Relaxed structures from a DFT study of IrF6 adsorbed on Si-terminated IrSi(011) (axes b < a < c)

They can include metastable forms and reference structures, such as a clean host or a free molecule. Learned potentials proposed many of the starting structures, and made any amorphous part.

A slab (F6Ir49Si48, net moment 0.9 μB), relaxed in rev-vdW-DF2 with the first 48 atoms held:
103
Lattice="13.176 0 0 -5.5698 11.9409 0 0 0 25" pbc="T T F"
Si 6.923 2.416 6
Si -0.296 2.818 6
Si 2.237 5.401 6
Si 8.194 5.803 6
Si -2.449 8.386 6
Si 3.507 8.788 6
Si 6.04 11.371 6
Si -1.179 11.774 6
Ir 0.398 0.6 6.788
Ir 4.62 2.107 6.788
Ir 8.888 3.585 6.788
Ir -0.066 5.092 6.788
Ir 4.201 6.571 6.788
Ir 8.423 8.078 6.788
Ir -0.485 9.556 6.788
Ir 3.737 11.063 6.788
Ir 6.696 0.194 7.05
Ir 10.963 1.672 7.05
Ir 2.009 3.179 7.05
Ir 6.277 4.657 7.05
Ir -2.677 6.164 7.05
Ir 1.59 7.643 7.05
Ir 5.812 9.15 7.05
Ir -3.096 10.628 7.05
Si 2.703 0.961 7.837
Si 8.66 1.364 7.837
Si 11.193 3.947 7.837
Si 3.973 4.349 7.837
Si 6.506 6.932 7.837
Si -0.713 7.334 7.837
Si 1.82 9.917 7.837
Si 7.777 10.319 7.837
Si 12.434 0.724 8.916
Si 5.215 1.126 8.916
Si 7.747 3.709 8.916
Si 0.528 4.111 8.916
Si 3.061 6.694 8.916
Si 9.018 7.096 8.916
Si -1.625 9.68 8.916
Si 4.331 10.082 8.916
Ir 10.131 0.415 9.704
Ir 1.222 1.894 9.704
Ir 5.444 3.401 9.704
Ir 9.712 4.879 9.704
Ir 0.758 6.386 9.704
Ir 5.025 7.864 9.704
Ir -3.929 9.371 9.704
Ir 0.339 10.849 9.704
Ir 7.522 1.501 9.91
Ir 11.792 2.955 9.888
Ir 2.835 4.493 9.895
Ir 7.112 5.961 9.908
Ir -1.853 7.469 9.888
Ir 2.426 8.947 9.904
Ir 6.641 10.461 9.909
Ir -2.259 11.93 9.909
Si 3.522 2.272 10.732
Si 9.497 2.658 10.745
Si -1.154 5.236 10.739
Si 4.81 5.641 10.741
Si 7.314 8.243 10.739
Si 0.131 8.613 10.741
Si -4.554 11.605 10.748
Si 2.628 11.227 10.755
Si 0.104 2.152 11.863
Si 6.151 2.511 11.888
Si 8.621 5.131 11.907
Si 1.417 5.521 11.912
Si 3.911 8.14 11.885
Si -3.231 8.489 11.873
Si -0.759 11.118 11.892
Si 5.261 11.475 11.888
Ir 2.179 3.293 12.521
Ir -2.502 6.273 12.51
Ir 6.86 0.303 12.61
Ir 10.97 1.885 12.557
Ir 6.296 4.858 12.576
Ir 1.602 7.842 12.577
Ir 5.976 9.261 12.59
Ir -3.07 10.828 12.596
Ir 4.204 1.369 12.811
Ir 8.388 2.914 12.802
Ir -0.497 4.333 12.797
Ir 3.68 5.887 12.802
Ir 8.012 7.331 12.799
Ir -1.005 8.852 12.791
Ir 3.328 10.329 12.821
Ir 7.5 11.867 12.811
Si 9.113 0.676 13.433
Si 1.87 1.091 13.409
Si 4.417 3.655 13.409
Si 5.669 7.045 13.407
Si 8.226 9.617 13.416
Si 0.979 10.011 13.418
Si 10.363 4.083 13.558
Si -0.315 6.636 13.563
F 0.036 3.491 14.984
F 10.384 4.23 15.248
F -0.235 6.489 15.248
Ir -0.906 4.664 16.277
F -1.413 3.106 17.212
F 0.728 4.939 17.177
F -1.889 5.829 17.402

A slab (F6Ir49Si48, net moment 0.9 μB), relaxed in rev-vdW-DF2 with the first 48 atoms held:
103
Lattice="13.176 0 0 -5.5698 11.9409 0 0 0 25" pbc="T T F"
Si 6.923 2.416 6
Si -0.296 2.818 6
Si 2.237 5.401 6
Si 8.194 5.803 6
Si -2.449 8.386 6
Si 3.507 8.788 6
Si 6.04 11.371 6
Si -1.179 11.774 6
Ir 0.398 0.6 6.788
Ir 4.62 2.107 6.788
Ir 8.888 3.585 6.788
Ir -0.066 5.092 6.788
Ir 4.201 6.571 6.788
Ir 8.423 8.078 6.788
Ir -0.485 9.556 6.788
Ir 3.737 11.063 6.788
Ir 6.696 0.194 7.05
Ir 10.963 1.672 7.05
Ir 2.009 3.179 7.05
Ir 6.277 4.657 7.05
Ir -2.677 6.164 7.05
Ir 1.59 7.643 7.05
Ir 5.812 9.15 7.05
Ir -3.096 10.628 7.05
Si 2.703 0.961 7.837
Si 8.66 1.364 7.837
Si 11.193 3.947 7.837
Si 3.973 4.349 7.837
Si 6.506 6.932 7.837
Si -0.713 7.334 7.837
Si 1.82 9.917 7.837
Si 7.777 10.319 7.837
Si 12.434 0.724 8.916
Si 5.215 1.126 8.916
Si 7.747 3.709 8.916
Si 0.528 4.111 8.916
Si 3.061 6.694 8.916
Si 9.018 7.096 8.916
Si -1.625 9.68 8.916
Si 4.331 10.082 8.916
Ir 10.131 0.415 9.704
Ir 1.222 1.894 9.704
Ir 5.444 3.401 9.704
Ir 9.712 4.879 9.704
Ir 0.758 6.386 9.704
Ir 5.025 7.864 9.704
Ir -3.929 9.371 9.704
Ir 0.339 10.849 9.704
Ir 7.524 1.502 9.908
Ir -1.375 2.977 9.909
Ir 2.821 4.472 9.887
Ir 7.11 5.956 9.889
Ir -1.851 7.474 9.909
Ir 2.431 8.946 9.895
Ir 6.641 10.459 9.904
Ir -2.261 11.929 9.91
Si 3.522 2.267 10.744
Si 9.506 2.651 10.74
Si -1.175 5.256 10.749
Si 4.791 5.645 10.741
Si 7.309 8.237 10.741
Si 0.128 8.63 10.733
Si 2.637 11.222 10.742
Si -4.555 11.605 10.755
Si 0.128 2.157 11.889
Si 6.135 2.52 11.908
Si 8.618 5.139 11.873
Si 1.466 5.483 11.864
Si 3.963 8.096 11.911
Si -3.22 8.49 11.892
Si -0.766 11.115 11.888
Si 5.283 11.463 11.884
Ir 6.301 4.864 12.511
Ir 1.622 7.845 12.523
Ir 6.87 0.298 12.577
Ir 10.995 1.868 12.591
Ir 2.2 3.276 12.556
Ir -2.506 6.273 12.597
Ir 5.988 9.245 12.578
Ir -3.067 10.823 12.61
Ir 4.223 1.372 12.802
Ir 8.386 2.898 12.8
Ir -0.463 4.352 12.812
Ir 3.696 5.861 12.799
Ir 8.005 7.309 12.791
Ir -0.978 8.868 12.812
Ir 3.338 10.302 12.803
Ir 7.512 11.861 12.823
Si 9.116 0.654 13.407
Si 1.89 1.083 13.432
Si 10.367 4.058 13.416
Si -0.243 6.635 13.409
Si 8.218 9.597 13.418
Si 1.003 10.027 13.41
Si 4.448 3.655 13.558
Si 5.706 6.998 13.565
F 2.715 5.984 14.991
F 4.573 3.736 15.247
F 5.542 7.007 15.25
Ir 4.176 5.626 16.284
F 2.978 4.506 17.219
F 3.737 7.222 17.186
F 5.648 5.227 17.406

A slab (F6Ir49Si48, net moment 1.1 μB), relaxed in rev-vdW-DF2 with the first 48 atoms held:
103
Lattice="13.176 0 0 -5.5698 11.9409 0 0 0 25" pbc="T T F"
Si 6.923 2.416 6
Si -0.296 2.818 6
Si 2.237 5.401 6
Si 8.194 5.803 6
Si -2.449 8.386 6
Si 3.507 8.788 6
Si 6.04 11.371 6
Si -1.179 11.774 6
Ir 0.398 0.6 6.788
Ir 4.62 2.107 6.788
Ir 8.888 3.585 6.788
Ir -0.066 5.092 6.788
Ir 4.201 6.571 6.788
Ir 8.423 8.078 6.788
Ir -0.485 9.556 6.788
Ir 3.737 11.063 6.788
Ir 6.696 0.194 7.05
Ir 10.963 1.672 7.05
Ir 2.009 3.179 7.05
Ir 6.277 4.657 7.05
Ir -2.677 6.164 7.05
Ir 1.59 7.643 7.05
Ir 5.812 9.15 7.05
Ir -3.096 10.628 7.05
Si 2.703 0.961 7.837
Si 8.66 1.364 7.837
Si 11.193 3.947 7.837
Si 3.973 4.349 7.837
Si 6.506 6.932 7.837
Si -0.713 7.334 7.837
Si 1.82 9.917 7.837
Si 7.777 10.319 7.837
Si 12.434 0.724 8.916
Si 5.215 1.126 8.916
Si 7.747 3.709 8.916
Si 0.528 4.111 8.916
Si 3.061 6.694 8.916
Si 9.018 7.096 8.916
Si -1.625 9.68 8.916
Si 4.331 10.082 8.916
Ir 10.131 0.415 9.704
Ir 1.222 1.894 9.704
Ir 5.444 3.401 9.704
Ir 9.712 4.879 9.704
Ir 0.758 6.386 9.704
Ir 5.025 7.864 9.704
Ir -3.929 9.371 9.704
Ir 0.339 10.849 9.704
Ir 7.526 1.507 9.905
Ir -1.377 2.976 9.909
Ir 2.833 4.489 9.903
Ir 7.114 5.963 9.912
Ir -1.856 7.467 9.902
Ir 2.433 8.946 9.887
Ir 6.64 10.46 9.909
Ir -2.256 11.934 9.906
Si 3.519 2.272 10.743
Si 4.819 5.635 10.745
Si 0.136 8.62 10.716
Si 2.62 11.232 10.744
Si -4.556 11.612 10.743
Si 9.506 2.652 10.758
Si -1.173 5.258 10.753
Si 7.312 8.245 10.752
Si 0.116 2.17 11.889
Si 6.163 2.52 11.888
Si 8.616 5.151 11.894
Si 1.443 5.518 11.909
Si 3.941 8.133 11.871
Si -3.234 8.476 11.879
Si -0.733 11.107 11.914
Si 5.271 11.485 11.891
Ir 1.616 7.873 12.502
Ir 6.868 0.301 12.586
Ir 10.992 1.875 12.611
Ir 2.181 3.295 12.575
Ir 6.307 4.861 12.603
Ir -2.497 6.275 12.589
Ir 5.98 9.271 12.6
Ir -3.06 10.823 12.566
Ir -0.99 8.855 12.742
Ir 4.217 1.363 12.808
Ir 8.393 2.91 12.822
Ir -0.465 4.369 12.803
Ir 3.699 5.894 12.793
Ir 8.011 7.341 12.819
Ir 3.318 10.305 12.781
Ir 7.513 11.863 12.814
Si 9.1 0.648 13.422
Si 1.887 1.08 13.407
Si 4.426 3.652 13.414
Si 10.375 4.074 13.431
Si 5.672 7.055 13.429
Si 8.235 9.627 13.418
Si -0.261 6.668 13.546
Si 0.993 10.005 13.546
F -0.009 6.688 15.222
F 0.951 9.953 15.241
F 2.755 7.663 15.31
Ir 1.195 8.099 16.376
F -0.425 8.564 17.248
F 1.458 6.551 17.414
F 2.244 9.245 17.439

A slab (F6Ir49Si48, net moment 1.1 μB), relaxed in rev-vdW-DF2 with the first 48 atoms held:
103
Lattice="13.176 0 0 -5.5698 11.9409 0 0 0 25" pbc="T T F"
Si 6.923 2.416 6
Si -0.296 2.818 6
Si 2.237 5.401 6
Si 8.194 5.803 6
Si -2.449 8.386 6
Si 3.507 8.788 6
Si 6.04 11.371 6
Si -1.179 11.774 6
Ir 0.398 0.6 6.788
Ir 4.62 2.107 6.788
Ir 8.888 3.585 6.788
Ir -0.066 5.092 6.788
Ir 4.201 6.571 6.788
Ir 8.423 8.078 6.788
Ir -0.485 9.556 6.788
Ir 3.737 11.063 6.788
Ir 6.696 0.194 7.05
Ir 10.963 1.672 7.05
Ir 2.009 3.179 7.05
Ir 6.277 4.657 7.05
Ir -2.677 6.164 7.05
Ir 1.59 7.643 7.05
Ir 5.812 9.15 7.05
Ir -3.096 10.628 7.05
Si 2.703 0.961 7.837
Si 8.66 1.364 7.837
Si 11.193 3.947 7.837
Si 3.973 4.349 7.837
Si 6.506 6.932 7.837
Si -0.713 7.334 7.837
Si 1.82 9.917 7.837
Si 7.777 10.319 7.837
Si 12.434 0.724 8.916
Si 5.215 1.126 8.916
Si 7.747 3.709 8.916
Si 0.528 4.111 8.916
Si 3.061 6.694 8.916
Si 9.018 7.096 8.916
Si -1.625 9.68 8.916
Si 4.331 10.082 8.916
Ir 10.131 0.415 9.704
Ir 1.222 1.894 9.704
Ir 5.444 3.401 9.704
Ir 9.712 4.879 9.704
Ir 0.758 6.386 9.704
Ir 5.025 7.864 9.704
Ir -3.929 9.371 9.704
Ir 0.339 10.849 9.704
Ir 7.526 1.506 9.905
Ir -1.377 2.976 9.91
Ir 2.833 4.489 9.903
Ir 7.114 5.963 9.912
Ir -1.857 7.467 9.902
Ir 2.433 8.946 9.886
Ir 6.64 10.46 9.909
Ir -2.256 11.934 9.906
Si 3.519 2.272 10.744
Si 4.819 5.635 10.745
Si 0.136 8.62 10.715
Si 2.62 11.232 10.744
Si -4.556 11.612 10.743
Si 9.506 2.652 10.758
Si -1.173 5.258 10.754
Si 7.312 8.245 10.752
Si 0.116 2.17 11.889
Si 6.163 2.521 11.888
Si 8.616 5.152 11.894
Si 1.443 5.519 11.91
Si 3.941 8.133 11.871
Si -3.234 8.477 11.879
Si -0.733 11.108 11.914
Si 5.271 11.485 11.891
Ir 1.615 7.874 12.501
Ir 6.869 0.303 12.587
Ir 10.993 1.876 12.611
Ir 2.181 3.296 12.576
Ir 6.307 4.862 12.603
Ir -2.497 6.276 12.589
Ir 5.98 9.272 12.6
Ir -3.06 10.824 12.566
Ir -0.99 8.856 12.742
Ir 4.218 1.364 12.809
Ir 8.393 2.91 12.823
Ir -0.464 4.369 12.804
Ir 3.699 5.895 12.793
Ir 8.011 7.342 12.82
Ir 3.318 10.306 12.782
Ir 7.513 11.864 12.814
Si 9.101 0.649 13.422
Si 1.887 1.081 13.407
Si 4.426 3.653 13.415
Si 10.375 4.075 13.431
Si 5.672 7.056 13.429
Si 8.236 9.628 13.418
Si -0.261 6.669 13.547
Si 0.993 10.006 13.546
F -0.01 6.691 15.223
F 0.949 9.957 15.242
F 2.751 7.673 15.315
Ir 1.189 8.105 16.38
F -0.433 8.568 17.247
F 1.451 6.558 17.421
F 2.234 9.255 17.445
